Computed properties of Cs8Ag3AuBi4 (C2/m)

Cs8Ag3AuBi4 was modelled from Cs2AuSb (Cmcm; itself a constructed crystal) by replacing Sb by Bi, then replacing 75% of the Au by Ag in an ordered pattern.

How was it computed?
Structure relaxed by r2SCAN in the program VASP. Also run on that structure: the hybrid HSE06 (VASP).

Computing times, on virtual CPUs of a shared Intel Xeon server
Method | k-points | One run
r2SCAN (VASP) | 4×4×4 | not given
r2SCAN (GPAW) | 4×4×4 | 24 min on 8 CPUs
PBE0 (VASP) | 2×2×2 | not given
HSE06 (VASP) | 2×2×2 | not given
One run is the wall time to compute the 16-atom cell from scratch, at fixed geometry with those k-points, plus any analysis of its bands, orbitals and charges, which differs between methods.

Spin-orbit coupling is left out of the properties listed below, though the crystal holds Bi.

Where are the atoms?
The crystal is monoclinic (C2/m). Its primitive cell in extended XYZ format, in Å:
16
Lattice="0 -8.4294 0.0049 -5.9282 4.2181 -7.1163 5.9282 -4.2113 -7.1114" pbc="T T T"
Bi 0 -2.091 -5.357
Bi 0 -2.143 -12.425
Bi 0 -6.335 -1.751
Bi 0 -6.277 -8.912
Cs 1.96 -5.687 -5.302
Cs -3.932 -1.383 -5.337
Cs 3.968 -6.95 -8.919
Cs -1.996 -2.825 -8.888
Cs -3.968 1.48 -8.924
Cs 1.996 -2.825 -8.888
Cs -1.96 -5.687 -5.302
Cs 3.932 -9.812 -5.332
Ag 0 -8.392 -14.118
Ag 0 -0.028 -7.218
Ag 0 0.005 -10.671
Au 0 0.002 -3.557

What is known of its stability?
At 0 K, the machine-learned potential PET-OMAD-S finds no imaginary vibration in a supercell of 32 atoms.

What does the calculation predict?
Property | Method and value
Band gap (eV) | r2SCAN gives 1.16, HSE06 gives 1.34
Formation energy (eV/atom) | r2SCAN gives −0.462
Volume per atom (Å³) | r2SCAN gives 44.44
Harmonic-mean electron mass (m_e) | r2SCAN gives 0.220

In r2SCAN the gap is direct in this ordered cell; the valence edge is mainly Bi p; the conduction edge is mainly Bi s, Cs s and Ag d. PBE0 typically makes a semiconductor's gap 0.5 eV too wide. The hybrid PBE0 in the program VASP disagrees on the band gap, giving 1.93 eV. Local-orbital PBEsol+D3 in the program SIESTA disagrees on the volume per atom, giving 39.52 Å³.